Relaxed point defects in TeCd4Be3Si3O12 (P-43n)

Each is one defect in a periodic cell, named by the atoms that it adds and removes. Nearby atoms may have rearranged, and its site needn't be the most stable one. Unless it was free, the lattice is the bulk crystal's, which may come from another functional.

Be in place of one O atom (Be13Cd16O47Si12Te4, charge -1, atomic moments summing to 0.6 μB), loosely relaxed in r2SCAN:
92
Lattice="8.5903 8.5903 0 8.5903 0 -8.5903 0 8.5903 -8.5903" pbc="T T T"
Te 8.831 8.776 -17.03
Cd 15.758 15.629 -15.686
Cd 10.261 10.353 -14.792
O 7.524 7.391 -13.435
Be 8.143 11.347 -13.05
Be 8.697 6.327 -12.882
Si 6.57 8.597 -12.932
Si 10.899 8.312 -12.805
Te 12.648 12.659 -12.689
Be 9.192 9.604 -12.6
O 7.593 9.875 -12.499
O 10.146 6.913 -12.319
O 8.924 12.008 -11.961
O 12.032 8.868 -11.814
O 8.022 5.527 -11.663
O 5.737 8.16 -11.608
Cd 5.808 5.835 -11.495
Si 8.576 4.277 -10.773
Be 4.341 8.622 -10.773
Si 8.543 13.033 -10.779
Be 13.074 8.532 -10.71
Cd 10.519 10.414 -10.734
Cd 15.713 10.084 -10.157
Cd 10.107 15.633 -10.178
Cd 10.251 6.943 -10.109
Cd 7.01 10.179 -10.076
O 3.74 7.347 -9.976
O 7.313 3.712 -9.925
O 9.826 4.786 -9.85
O 7.305 12.374 -9.923
O 9.818 13.416 -9.865
O 12.425 7.339 -9.778
O 4.824 9.841 -9.798
O 13.525 9.816 -9.82
O 5.545 5.603 -9.298
O 11.613 11.556 -9.154
Be 6.443 4.383 -8.729
Si 4.295 6.462 -8.724
Si 12.94 10.763 -8.654
Be 10.753 12.862 -8.677
Be 6.432 12.85 -8.59
Be 10.707 4.281 -8.548
Si 12.905 6.414 -8.528
Te 8.605 8.556 -8.542
Si 4.287 10.734 -8.525
O 3.073 5.526 -8.168
O 5.517 3.175 -8.125
O 11.589 5.597 -8.008
O 5.613 11.561 -8.02
O 7.393 5.06 -7.599
O 4.794 7.376 -7.467
O 9.872 12.333 -7.377
O 7.369 13.432 -7.411
O 9.775 3.782 -7.329
O 13.531 7.29 -7.299
O 3.731 9.888 -7.257
O 12.477 9.882 -7.327
Cd 6.903 7.11 -6.975
Cd 10.263 10.174 -7.045
Si 8.501 4.458 -6.589
Be 4.257 8.569 -6.465
Be 12.966 8.55 -6.454
Si 8.584 12.841 -6.508
Cd 5.537 2.729 -5.986
Cd 2.693 5.792 -6.007
Cd 11.31 5.794 -5.78
Cd 5.786 11.308 -5.772
O 7.651 3.335 -5.737
O 0.526 5.487 -5.601
O 9.074 5.604 -5.578
O 3.026 7.921 -5.642
O 11.681 8.043 -5.606
O 8.028 11.586 -5.638
O 5.633 0.538 -5.544
O 5.515 9.061 -5.496
O 7.388 7.394 -4.865
O 9.891 9.856 -4.884
Si 10.807 8.613 -4.351
Be 8.606 10.747 -4.358
Be 8.606 6.524 -4.307
Si 6.487 8.601 -4.268
Te 4.215 4.327 -4.233
O 9.919 7.368 -3.793
O 7.354 9.895 -3.793
O 3.156 0.593 -3.145
O 0.56 3.06 -3.11
O 8.041 5.815 -2.912
O 5.822 8.031 -2.889
Cd 5.844 5.858 -2.67
Cd 2.678 2.695 -2.616
O 3.094 3.097 -0.496
O 5.497 5.461 -0.513

Be in place of one Te atom (Be13Cd16O48Si12Te3, charge +2), relaxed in r2SCAN:
92
Lattice="8.5903 8.5903 0 8.5903 0 -8.5903 0 8.5903 -8.5903" pbc="T T T"
Cd 9.979 9.954 -15.966
Cd 15.796 15.808 -15.962
Be 8.592 8.591 -14.208
O 7.6 7.67 -13.468
O 9.584 9.507 -13.462
Si 10.793 8.49 -12.855
Si 6.391 8.685 -12.857
Te 12.886 12.881 -12.904
Be 8.701 6.384 -12.834
Be 8.487 10.789 -12.832
O 9.996 7.187 -12.294
O 7.188 9.987 -12.294
O 8.032 5.557 -11.663
O 5.57 7.984 -11.667
O 11.617 9.189 -11.665
O 9.154 11.617 -11.66
Cd 5.859 5.821 -11.267
Cd 11.328 11.352 -11.269
Si 8.605 4.31 -10.764
Be 4.307 8.584 -10.763
Be 12.88 8.591 -10.762
Si 8.581 12.865 -10.763
Cd 15.353 10.418 -10.507
Cd 10.418 15.353 -10.505
Cd 10.204 6.993 -10.074
Cd 6.984 10.181 -10.073
O 7.339 3.783 -9.867
O 9.841 4.835 -9.857
O 3.785 7.331 -9.859
O 12.368 7.35 -9.869
O 4.819 9.826 -9.871
O 13.402 9.844 -9.857
O 7.345 12.34 -9.857
O 9.845 13.395 -9.866
O 5.563 5.551 -9.099
O 11.623 11.625 -9.102
Be 6.452 4.283 -8.579
Be 10.749 4.26 -8.623
Si 4.3 6.444 -8.582
Si 12.931 6.451 -8.624
Te 8.592 8.581 -8.565
Si 4.256 10.725 -8.626
Si 12.884 10.731 -8.582
Be 6.437 12.914 -8.623
Be 10.733 12.891 -8.579
O 5.569 3.017 -8.09
O 11.674 5.54 -8.089
O 3.025 5.567 -8.09
O 5.512 11.634 -8.089
O 9.851 3.644 -7.386
O 13.53 7.352 -7.394
O 3.657 9.823 -7.396
O 7.335 13.53 -7.385
O 7.355 4.77 -7.336
O 4.826 7.343 -7.342
O 12.357 9.829 -7.344
O 9.83 12.402 -7.337
Cd 6.991 6.936 -7.056
Cd 10.194 10.236 -7.057
Si 8.624 4.219 -6.472
Be 4.271 8.605 -6.48
Be 12.913 8.571 -6.479
Si 8.561 12.955 -6.472
Cd 5.864 2.747 -5.914
Cd 2.731 5.842 -5.913
Cd 11.31 5.865 -5.932
Cd 5.875 11.311 -5.932
O 5.544 0.554 -5.558
O 8.072 2.966 -5.576
O 9.156 5.477 -5.578
O 0.523 5.619 -5.579
O 3.049 8.036 -5.559
O 11.647 8.025 -5.599
O 5.538 9.149 -5.599
O 8.029 11.696 -5.577
O 7.275 7.264 -4.887
O 9.911 9.909 -4.886
Be 8.564 6.409 -4.371
Si 6.437 8.563 -4.374
Si 10.749 8.61 -4.373
Be 8.622 10.765 -4.371
Te 4.297 4.296 -4.307
O 9.784 7.387 -3.857
O 7.401 9.788 -3.859
O 3.038 0.482 -3.076
O 0.51 3.038 -3.063
O 8.083 5.543 -3.065
O 5.558 8.103 -3.075
Cd 2.699 2.676 -2.776
Cd 5.895 5.908 -2.776
O 3.005 3.007 -0.611
O 5.592 5.58 -0.609

Be in place of one Te atom (Be13Cd16O48Si12Te3, charge +4), loosely relaxed in r2SCAN:
92
Lattice="8.5903 8.5903 0 8.5903 0 -8.5903 0 8.5903 -8.5903" pbc="T T T"
Cd 10.545 10.482 -15.267
Cd 15.418 15.29 -15.275
O 7.431 7.42 -13.391
O 9.841 9.808 -13.366
Be 8.661 6.44 -12.864
Si 6.475 8.647 -12.874
Si 10.777 8.566 -12.872
Be 8.603 10.753 -12.866
Te 13.009 12.892 -12.884
O 7.313 9.928 -12.355
O 9.935 7.291 -12.326
O 5.569 8.068 -11.661
O 8.102 5.556 -11.613
O 11.691 9.143 -11.635
O 9.173 11.643 -11.639
Cd 11.301 11.335 -11.37
Cd 5.951 5.941 -11.242
Be 12.913 8.552 -10.878
Si 8.652 4.306 -10.724
Be 4.343 8.623 -10.746
Si 8.607 12.874 -10.741
Cd 15.416 10.484 -10.499
Cd 10.545 15.289 -10.503
Cd 10.092 7 -10.168
Cd 7.027 10.17 -10.18
O 9.93 4.838 -9.866
O 4.866 9.884 -9.898
O 7.342 12.326 -9.895
O 7.412 3.788 -9.767
O 3.843 7.38 -9.807
O 9.834 13.407 -9.804
O 12.362 7.488 -9.661
O 13.503 9.72 -9.651
O 11.692 11.678 -9.182
O 5.581 5.545 -9.112
Be 6.487 12.835 -8.651
Be 10.764 4.269 -8.602
Si 12.92 6.299 -8.621
Si 4.343 6.448 -8.558
Te 8.586 8.589 -8.579
Be 12.934 8.59 -8.588
Si 4.343 10.732 -8.623
Si 12.919 10.882 -8.558
Be 10.764 12.911 -8.578
Be 6.485 4.347 -8.528
O 3.054 5.576 -8.083
O 5.581 11.635 -8.07
O 5.578 3.079 -7.973
O 11.692 5.502 -7.997
O 13.5 7.46 -7.526
O 12.36 9.693 -7.518
O 9.835 3.775 -7.375
O 3.842 9.8 -7.374
O 7.414 13.395 -7.412
O 7.341 4.857 -7.285
O 4.868 7.297 -7.283
O 9.93 12.341 -7.314
Cd 7.033 7.017 -7.006
Cd 10.085 10.175 -7.016
Si 8.653 12.875 -6.456
Si 8.606 4.308 -6.439
Be 4.344 8.557 -6.435
Be 12.911 8.63 -6.302
Cd 2.724 5.912 -5.913
Cd 5.955 11.235 -5.941
Cd 11.302 5.845 -5.807
Cd 5.959 2.8 -5.746
O 5.6 0.554 -5.581
O 8.124 3.029 -5.561
O 0.522 5.583 -5.586
O 3.055 8.083 -5.561
O 8.104 11.625 -5.567
O 9.173 5.54 -5.541
O 11.689 8.037 -5.545
O 5.57 9.111 -5.522
O 9.932 9.888 -4.858
O 7.316 7.256 -4.83
Te 4.219 4.299 -4.306
Be 8.603 6.429 -4.315
Si 6.475 8.534 -4.308
Si 10.776 8.615 -4.309
Be 8.66 10.741 -4.317
O 9.842 7.372 -3.814
O 7.429 9.762 -3.792
O 3.054 0.508 -3.029
O 0.52 3.008 -3.004
O 8.123 5.562 -3.03
O 5.6 8.037 -3.01
Cd 5.959 5.792 -2.84
Cd 2.721 2.678 -2.675
O 5.581 5.514 -0.613
O 3.054 3.015 -0.507

Be in place of one Te atom (Be13Cd16O48Si12Te3, charge -2), loosely relaxed in r2SCAN:
92
Lattice="8.5903 8.5903 0 8.5903 0 -8.5903 0 8.5903 -8.5903" pbc="T T T"
Cd 10.076 10.076 -16.115
Cd 15.71 15.68 -16.141
O 7.312 7.304 -13.579
O 9.874 9.872 -13.578
Be 8.55 6.46 -12.97
Si 6.462 8.541 -12.971
Si 10.722 8.633 -12.97
Be 8.634 10.716 -12.969
Te 12.879 12.895 -12.881
O 9.802 7.385 -12.432
O 7.383 9.789 -12.432
O 5.604 8.04 -11.661
O 11.58 9.132 -11.66
O 8.057 5.59 -11.641
O 9.131 11.586 -11.641
Cd 5.879 5.873 -11.3
Cd 11.307 11.298 -11.298
Si 8.578 4.314 -10.752
Be 4.32 8.573 -10.754
Be 12.863 8.602 -10.754
Si 8.608 12.861 -10.752
Cd 10.161 7.015 -10.275
Cd 7.023 10.158 -10.276
O 7.324 3.79 -9.865
O 9.844 4.847 -9.859
O 3.798 7.325 -9.856
O 12.324 7.33 -9.859
O 4.861 9.845 -9.86
O 13.38 9.855 -9.862
O 7.34 12.326 -9.863
O 9.856 13.388 -9.859
Cd 15.702 10.076 -9.661
Cd 10.066 15.682 -9.62
O 5.568 5.552 -9.127
O 11.616 11.625 -9.126
Be 8.587 0.015 -8.584
Be 6.455 4.308 -8.601
Be 10.731 4.308 -8.589
Si 4.322 6.449 -8.597
Si 12.864 6.448 -8.593
Te 8.597 8.582 -8.591
Si 4.323 10.727 -8.594
Si 12.863 10.727 -8.597
Be 6.456 12.865 -8.592
Be 10.729 12.865 -8.599
O 5.53 3.045 -8.065
O 3.062 5.543 -8.065
O 11.616 5.553 -8.064
O 5.572 11.623 -8.067
O 9.862 3.789 -7.325
O 7.342 4.847 -7.332
O 4.862 7.329 -7.33
O 13.386 7.323 -7.332
O 12.323 9.844 -7.332
O 3.806 9.853 -7.331
O 9.845 12.325 -7.328
O 7.328 13.386 -7.331
Cd 7.026 7.016 -6.916
Cd 10.161 10.156 -6.916
Si 8.609 4.315 -6.439
Be 4.323 8.601 -6.437
Be 12.864 8.572 -6.437
Si 8.578 12.859 -6.439
Cd 5.903 2.69 -5.9
Cd 2.692 5.895 -5.897
Cd 11.304 5.875 -5.89
Cd 5.883 11.294 -5.896
O 5.493 0.557 -5.54
O 8.036 3.094 -5.531
O 0.558 5.491 -5.533
O 9.128 5.592 -5.55
O 3.1 8.03 -5.542
O 11.579 8.041 -5.53
O 5.606 9.131 -5.53
O 8.056 11.584 -5.55
O 7.384 7.387 -4.76
O 9.8 9.787 -4.76
Te 4.303 4.292 -4.303
Be 8.635 6.461 -4.219
Si 10.721 8.54 -4.219
Si 6.463 8.633 -4.22
Be 8.551 10.714 -4.221
O 9.873 7.303 -3.609
O 7.311 9.872 -3.612
O 3.101 0.557 -3.06
O 0.559 3.092 -3.068
O 8.035 5.492 -3.067
O 5.495 8.029 -3.057
Cd 2.693 2.69 -2.7
Cd 5.9 5.894 -2.703
O 3.068 3.047 -0.537
O 5.53 5.54 -0.538

Be in place of one Te atom (Be13Cd16O48Si12Te3, charge -4), loosely relaxed in r2SCAN:
92
Lattice="8.5903 8.5903 0 8.5903 0 -8.5903 0 8.5903 -8.5903" pbc="T T T"
Be 8.594 8.581 -17.151
Cd 9.898 9.899 -15.883
Cd 15.872 15.868 -15.883
O 7.292 7.284 -13.395
O 9.892 9.893 -13.396
Be 8.562 6.445 -12.902
Si 6.447 8.557 -12.893
Si 10.738 8.62 -12.893
Be 8.622 10.731 -12.901
Te 12.873 12.874 -12.904
O 9.836 7.351 -12.376
O 7.349 9.825 -12.376
O 8.074 5.581 -11.599
O 5.582 8.069 -11.595
O 11.603 9.109 -11.594
O 9.113 11.594 -11.601
Cd 5.901 5.896 -11.289
Cd 11.289 11.285 -11.294
Si 8.565 4.282 -10.736
Be 4.28 8.56 -10.736
Be 12.905 8.616 -10.735
Si 8.62 12.893 -10.737
Cd 10.212 6.967 -10.215
Cd 6.971 10.211 -10.216
O 7.297 3.771 -9.886
O 3.778 7.293 -9.897
O 13.409 9.881 -9.895
Cd 15.903 9.868 -9.898
O 9.891 13.401 -9.891
Cd 9.876 15.893 -9.905
O 9.832 4.806 -9.837
O 12.372 7.344 -9.83
O 4.811 9.832 -9.833
O 7.353 12.37 -9.838
O 5.591 5.583 -9.115
O 11.595 11.592 -9.117
Be 6.453 4.277 -8.623
Be 10.735 4.278 -8.566
Si 4.288 6.445 -8.627
Si 12.892 6.441 -8.565
Te 8.597 8.585 -8.591
Si 4.292 10.733 -8.566
Si 12.897 10.73 -8.626
Be 6.45 12.896 -8.565
Be 10.733 12.897 -8.626
O 5.492 3.096 -8.053
O 3.103 5.488 -8.056
O 11.594 5.579 -8.072
O 5.591 11.595 -8.074
O 7.36 4.808 -7.352
O 4.809 7.349 -7.36
O 12.377 9.826 -7.36
O 9.825 12.368 -7.353
O 9.899 3.782 -7.294
O 13.398 7.284 -7.29
O 3.787 9.89 -7.291
O 7.286 13.393 -7.294
Cd 6.968 6.968 -6.983
Cd 10.217 10.208 -6.984
Be 4.284 8.62 -6.453
Be 12.901 8.555 -6.453
Si 8.626 4.288 -6.449
Si 8.559 12.886 -6.449
Cd 2.647 5.942 -5.95
Cd 5.946 2.644 -5.947
Cd 11.299 5.883 -5.892
Cd 5.89 11.29 -5.896
O 9.12 5.586 -5.585
O 11.6 8.061 -5.59
O 5.586 9.113 -5.59
O 8.067 11.588 -5.584
O 5.493 0.537 -5.491
O 8.053 3.101 -5.495
O 0.54 5.484 -5.494
O 3.101 8.05 -5.492
O 7.349 7.349 -4.823
O 9.838 9.827 -4.824
Te 4.292 4.292 -4.324
Be 8.621 6.449 -4.289
Si 6.45 8.614 -4.294
Si 10.736 8.561 -4.296
Be 8.566 10.727 -4.287
O 9.884 7.294 -3.785
O 7.305 9.878 -3.781
O 3.097 0.544 -3.106
O 0.549 3.093 -3.099
O 8.049 5.493 -3.1
O 5.499 8.041 -3.103
Cd 2.671 2.666 -2.671
Cd 5.927 5.921 -2.668
O 3.104 3.095 -0.55
O 5.489 5.488 -0.548

Be in place of one Te atom (Be13Cd16O48Si12Te3, charge +3, atomic moments summing to 0.4 μB), loosely relaxed in r2SCAN:
92
Lattice="8.5903 8.5903 0 8.5903 0 -8.5903 0 8.5903 -8.5903" pbc="T T T"
Cd 15.802 15.664 -15.658
Cd 10.431 10.36 -15.393
O 7.392 7.374 -13.474
O 9.852 9.821 -13.391
Be 8.622 6.435 -12.891
Si 6.477 8.603 -12.906
Si 10.767 8.57 -12.875
Be 8.603 10.74 -12.873
Te 12.958 12.885 -12.884
O 7.332 9.878 -12.373
O 9.894 7.312 -12.334
O 5.581 8.05 -11.667
O 8.087 5.534 -11.619
O 11.672 9.141 -11.628
O 9.148 11.625 -11.622
Cd 11.29 11.333 -11.369
Cd 5.933 5.906 -11.274
Be 12.918 8.582 -10.865
Be 4.354 8.616 -10.753
Si 8.622 4.275 -10.723
Si 8.602 12.876 -10.734
Cd 10.447 15.396 -10.393
Cd 10.09 6.979 -10.182
Cd 7.036 10.175 -10.202
Cd 15.797 10.112 -10.117
O 4.873 9.886 -9.896
O 7.347 12.337 -9.864
O 7.385 3.71 -9.799
O 9.892 4.825 -9.847
O 3.832 7.385 -9.804
O 9.841 13.422 -9.818
O 12.348 7.481 -9.662
O 13.507 9.706 -9.656
O 11.688 11.675 -9.181
O 5.584 5.543 -9.125
Be 6.487 4.317 -8.565
Be 10.757 4.269 -8.594
Si 12.925 6.314 -8.599
Si 4.35 6.447 -8.564
Te 8.576 8.603 -8.58
Be 12.922 8.591 -8.589
Si 4.348 10.734 -8.614
Si 12.925 10.868 -8.58
Be 6.488 12.865 -8.613
Be 10.758 12.911 -8.583
O 3.058 5.575 -8.083
O 5.583 11.639 -8.053
O 5.566 3.078 -7.972
O 11.687 5.506 -7.999
O 13.503 7.476 -7.523
O 12.346 9.7 -7.519
O 9.843 3.758 -7.358
O 3.829 9.796 -7.375
O 7.386 13.472 -7.381
O 7.349 4.846 -7.316
O 4.876 7.297 -7.283
O 9.892 12.353 -7.332
Cd 7.041 7.009 -6.981
Cd 10.081 10.194 -7.005
Si 8.622 12.905 -6.457
Si 8.603 4.305 -6.445
Be 4.353 8.566 -6.427
Be 12.917 8.599 -6.315
Cd 2.735 5.903 -5.908
Cd 5.933 11.276 -5.905
Cd 5.952 2.777 -5.764
Cd 11.288 5.848 -5.812
O 5.578 0.563 -5.576
O 8.113 3.037 -5.552
O 0.554 5.587 -5.584
O 9.147 5.556 -5.558
O 11.67 8.042 -5.553
O 3.061 8.077 -5.554
O 8.088 11.646 -5.561
O 5.58 9.133 -5.513
O 7.331 7.304 -4.81
O 9.893 9.869 -4.85
Te 4.249 4.301 -4.301
Be 8.6 6.44 -4.308
Si 6.476 8.578 -4.275
Si 10.766 8.612 -4.307
Be 8.622 10.746 -4.29
O 9.851 7.36 -3.792
O 7.391 9.808 -3.708
O 3.061 0.511 -3.036
O 0.554 3.004 -3.007
O 8.113 5.553 -3.038
O 5.578 8.027 -3.015
Cd 5.952 5.813 -2.823
Cd 2.734 2.686 -2.679
O 5.569 5.515 -0.616
O 3.056 3.015 -0.506

Be in place of one Te atom (Be13Cd16O48Si12Te3, charge +1, atomic moments summing to 0.5 μB), loosely relaxed in r2SCAN:
92
Lattice="8.5903 8.5903 0 8.5903 0 -8.5903 0 8.5903 -8.5903" pbc="T T T"
Cd 15.857 15.829 -16.667
Cd 10.024 9.994 -15.889
Be 8.621 8.615 -14.16
O 7.622 7.69 -13.476
O 9.601 9.527 -13.385
Te 12.872 12.886 -12.971
Si 6.393 8.672 -12.866
Be 8.681 6.382 -12.841
Si 10.809 8.491 -12.818
Be 8.493 10.8 -12.813
O 9.995 7.185 -12.281
O 7.184 9.986 -12.296
O 8.012 5.533 -11.657
O 5.566 7.968 -11.672
O 11.63 9.202 -11.638
O 9.17 11.626 -11.647
Cd 5.826 5.791 -11.308
Cd 11.356 11.38 -11.282
Si 8.561 4.262 -10.762
Be 4.27 8.551 -10.767
Si 8.605 12.885 -10.76
Be 12.898 8.614 -10.749
Cd 15.666 9.984 -10.154
Cd 10.025 15.655 -10.172
Cd 10.179 6.964 -10.06
Cd 6.986 10.175 -10.077
O 7.316 3.654 -9.89
O 3.672 7.316 -9.878
O 12.353 7.349 -9.884
O 4.815 9.795 -9.857
O 13.457 9.85 -9.857
O 7.357 12.342 -9.871
O 9.853 13.448 -9.872
O 9.79 4.805 -9.838
O 5.537 5.544 -9.142
O 11.635 11.629 -9.122
Be 6.446 4.251 -8.623
Be 10.735 4.257 -8.624
Si 4.269 6.444 -8.625
Si 12.92 6.465 -8.632
Si 4.269 10.719 -8.625
Si 12.898 10.729 -8.6
Be 6.457 12.907 -8.63
Be 10.734 12.903 -8.6
Te 8.583 8.583 -8.549
O 5.556 3.029 -8.059
O 11.664 5.548 -8.113
O 3.026 5.558 -8.067
O 5.531 11.631 -8.11
O 9.864 3.666 -7.363
O 7.364 4.778 -7.377
O 4.814 7.351 -7.383
O 13.546 7.371 -7.432
O 3.685 9.84 -7.374
O 12.353 9.83 -7.361
O 9.835 12.395 -7.35
O 7.366 13.554 -7.434
Cd 6.973 6.941 -7.033
Cd 10.194 10.231 -7.04
Si 8.616 4.241 -6.476
Be 4.286 8.602 -6.478
Be 12.927 8.565 -6.496
Si 8.564 12.968 -6.494
Cd 5.865 2.738 -5.9
Cd 2.728 5.849 -5.907
Cd 11.292 5.883 -5.944
Cd 5.896 11.295 -5.939
O 5.531 0.558 -5.552
O 8.074 2.997 -5.558
O 9.134 5.514 -5.594
O 0.535 5.606 -5.571
O 11.643 8.028 -5.599
O 5.561 9.135 -5.6
O 8.036 11.702 -5.596
O 3.06 8.05 -5.535
O 7.312 7.308 -4.864
O 9.865 9.861 -4.879
Si 10.745 8.587 -4.353
Te 4.29 4.298 -4.317
Be 8.593 6.431 -4.343
Si 6.45 8.596 -4.341
Be 8.595 10.76 -4.348
O 9.826 7.357 -3.787
O 7.365 9.831 -3.788
O 3.051 0.522 -3.093
O 0.546 3.044 -3.086
O 8.071 5.537 -3.078
O 5.546 8.084 -3.079
Cd 2.71 2.691 -2.779
Cd 5.898 5.909 -2.799
O 3.014 3.005 -0.601
O 5.589 5.583 -0.62

Be in place of one Te atom (Be13Cd16O48Si12Te3, charge -1, atomic moments summing to 0.5 μB), loosely relaxed in r2SCAN:
92
Lattice="8.5903 8.5903 0 8.5903 0 -8.5903 0 8.5903 -8.5903" pbc="T T T"
Cd 10.019 10.034 -15.777
Cd 15.75 15.73 -15.774
O 7.319 7.316 -13.483
O 9.866 9.861 -13.484
Be 8.575 6.444 -12.912
Si 6.449 8.567 -12.91
Si 10.735 8.608 -12.911
Be 8.612 10.731 -12.912
Te 12.885 12.875 -12.886
O 9.826 7.358 -12.377
O 7.358 9.818 -12.377
O 8.054 5.562 -11.627
O 5.58 8.047 -11.625
O 11.605 9.13 -11.627
O 9.136 11.613 -11.626
Cd 5.884 5.873 -11.296
Cd 11.314 11.307 -11.305
Si 8.583 4.292 -10.741
Be 4.292 8.576 -10.74
Be 12.894 8.604 -10.741
Si 8.599 12.878 -10.742
Cd 10.193 7 -10.212
Cd 6.994 10.171 -10.21
Cd 15.746 10.04 -9.985
Cd 10.053 15.698 -10.018
O 7.332 3.741 -9.858
O 3.736 7.323 -9.862
O 13.448 9.858 -9.867
O 9.847 13.431 -9.854
O 9.84 4.833 -9.845
O 12.357 7.345 -9.834
O 4.829 9.832 -9.834
O 7.342 12.339 -9.848
O 5.543 5.544 -9.13
O 11.641 11.632 -9.133
Be 6.448 4.287 -8.603
Be 10.737 4.286 -8.586
Si 4.287 6.445 -8.604
Si 12.901 6.444 -8.583
Te 8.59 8.59 -8.592
Si 4.285 10.731 -8.582
Si 12.899 10.731 -8.608
Be 6.447 12.886 -8.587
Be 10.737 12.884 -8.6
O 3.041 5.549 -8.05
O 11.64 5.548 -8.055
O 5.545 11.627 -8.054
O 5.549 3.04 -8.047
O 4.832 7.345 -7.355
O 12.354 9.83 -7.358
O 9.851 3.734 -7.333
O 7.345 4.834 -7.344
O 13.458 7.321 -7.328
O 3.729 9.855 -7.327
O 9.841 12.34 -7.341
O 7.337 13.439 -7.338
Cd 6.996 7.002 -6.973
Cd 10.189 10.171 -6.977
Be 12.895 8.574 -6.451
Si 8.603 4.294 -6.45
Be 4.291 8.603 -6.45
Si 8.582 12.882 -6.449
Cd 5.892 2.696 -5.888
Cd 2.701 5.89 -5.887
Cd 11.306 5.872 -5.886
Cd 5.878 11.301 -5.883
O 9.132 5.563 -5.565
O 11.606 8.049 -5.565
O 5.58 9.126 -5.564
O 8.051 11.614 -5.564
O 5.52 0.545 -5.531
O 8.045 3.064 -5.537
O 0.548 5.525 -5.54
O 3.073 8.041 -5.533
O 7.365 7.366 -4.811
O 9.82 9.811 -4.813
Te 4.304 4.283 -4.3
Be 8.611 6.445 -4.277
Si 6.45 8.612 -4.277
Si 10.736 8.567 -4.28
Be 8.57 10.731 -4.275
O 9.872 7.308 -3.708
O 7.311 9.87 -3.708
O 3.073 0.546 -3.068
O 0.553 3.062 -3.061
O 8.045 5.524 -3.059
O 5.52 8.039 -3.068
Cd 2.706 2.701 -2.714
Cd 5.888 5.888 -2.714
O 3.049 3.044 -0.554
O 5.547 5.54 -0.554
Be 8.59 8.589 -0.022

Be in place of one Te atom (Be13Cd16O48Si12Te3, charge -3, atomic moments summing to 0.5 μB), loosely relaxed in r2SCAN:
92
Lattice="8.5903 8.5903 0 8.5903 0 -8.5903 0 8.5903 -8.5903" pbc="T T T"
Cd 9.993 9.991 -16.018
Cd 15.788 15.77 -16.021
O 7.3 7.29 -13.496
O 9.885 9.885 -13.495
Be 8.553 6.453 -12.939
Si 6.456 8.547 -12.937
Si 10.728 8.628 -12.937
Be 8.631 10.721 -12.939
Te 12.898 12.893 -12.905
O 9.817 7.37 -12.408
O 7.368 9.804 -12.407
O 8.064 5.589 -11.618
O 5.596 8.053 -11.629
O 11.589 9.118 -11.63
O 9.121 11.586 -11.618
Cd 5.888 5.883 -11.293
Cd 11.294 11.285 -11.289
Si 8.571 4.3 -10.744
Be 4.304 8.565 -10.744
Be 12.881 8.609 -10.744
Si 8.614 12.875 -10.745
Cd 10.186 6.991 -10.251
Cd 6.997 10.184 -10.252
O 7.309 3.78 -9.877
O 3.789 7.307 -9.876
O 13.393 9.87 -9.878
O 9.874 13.397 -9.876
O 9.837 4.829 -9.847
O 12.346 7.336 -9.845
O 4.84 9.839 -9.846
Cd 15.788 9.988 -9.766
O 7.348 12.346 -9.848
Cd 9.987 15.774 -9.755
O 5.577 5.562 -9.122
O 11.609 11.614 -9.121
Be 8.587 0.003 -8.584
Be 6.454 4.292 -8.612
Be 10.733 4.293 -8.577
Si 4.306 6.446 -8.61
Si 12.878 6.444 -8.58
Te 8.597 8.584 -8.592
Si 4.308 10.731 -8.581
Si 12.879 10.729 -8.609
Be 6.452 12.881 -8.578
Be 10.731 12.883 -8.611
O 5.514 3.067 -8.058
O 3.081 5.518 -8.059
O 11.607 5.562 -8.066
O 5.579 11.612 -8.066
O 9.879 3.781 -7.31
O 7.352 4.83 -7.343
O 4.84 7.339 -7.345
O 13.394 7.302 -7.312
O 12.346 9.835 -7.345
O 3.794 9.872 -7.312
O 9.834 12.345 -7.342
O 7.306 13.394 -7.311
Cd 6.998 6.992 -6.942
Cd 10.188 10.182 -6.941
Si 8.617 4.301 -6.445
Be 4.305 8.612 -6.446
Be 12.88 8.562 -6.446
Si 8.568 12.873 -6.444
Cd 5.926 2.665 -5.923
Cd 2.664 5.924 -5.928
Cd 11.302 5.88 -5.892
Cd 5.881 11.296 -5.89
O 9.124 5.591 -5.57
O 11.587 8.051 -5.559
O 5.597 9.123 -5.559
O 8.06 11.584 -5.57
O 5.492 0.545 -5.519
O 8.045 3.097 -5.513
O 0.548 5.487 -5.513
O 3.1 8.041 -5.522
O 7.371 7.372 -4.787
O 9.815 9.802 -4.786
Te 4.305 4.285 -4.298
Be 8.632 6.455 -4.251
Si 10.728 8.548 -4.252
Si 6.457 8.626 -4.254
Be 8.554 10.72 -4.252
O 9.884 7.292 -3.691
O 7.301 9.882 -3.693
O 3.101 0.548 -3.079
O 0.552 3.095 -3.085
O 8.042 5.49 -3.084
O 5.496 8.037 -3.078
Cd 2.675 2.671 -2.681
Cd 5.92 5.913 -2.681
O 3.086 3.071 -0.544
O 5.509 5.513 -0.544
